Relaxed surfaces of Nb2Te3 (C2/m)

Miller indices refer to the conventional cell with roughly a = 15.3 Å, b = 3.7 Å, c = 10.7 Å, beta = 123.4°. A slab's termination, or an adsorbate's site, needn't be the most stable one. Unless it was free, the lattice is the bulk crystal's, which may come from another functional.

A (100) slab with Cl added as an adsorbate (ClNb16Te24), relaxed in r2SCAN with the first 20 atoms held:
41
Lattice="7.2393 0 0 0 10.4612 0 0 0 26.1038" pbc="T T F"
Te 0 7.922 6.146
Te 3.62 7.922 6.146
Te 1.81 0.642 6.341
Te 5.429 0.642 6.341
Te 1.81 4.633 6.451
Te 5.429 4.633 6.451
Nb 0 2.636 7.234
Nb 3.62 2.636 7.234
Nb 1.81 7.214 8.138
Nb 5.429 7.214 8.138
Nb 0 9.763 8.209
Nb 3.62 9.763 8.209
Nb 1.81 3.86 9.109
Nb 5.429 3.86 9.109
Te 0 1.861 9.886
Te 3.62 1.861 9.886
Te 0 5.862 9.956
Te 3.62 5.862 9.956
Te 1.81 9.059 10.201
Te 5.429 9.059 10.201
Te 1.79 4.053 13.252
Te 5.449 4.053 13.252
Te 3.62 7.275 13.522
Te 0 7.278 13.554
Te 3.62 0.772 13.686
Te 0 0.769 13.79
Nb 1.823 9.236 14.468
Nb 5.416 9.236 14.468
Nb 3.62 3.343 15.212
Nb 0 3.32 15.272
Nb 1.809 5.908 15.314
Nb 5.43 5.908 15.314
Nb 3.62 10.447 16.34
Nb 0 10.454 16.513
Te 1.836 8.352 17.05
Te 5.403 8.352 17.05
Te 1.864 2.092 17.123
Te 5.376 2.092 17.123
Te 0 5.192 17.307
Te 3.62 5.17 17.291
Cl 0 0.119 19.001
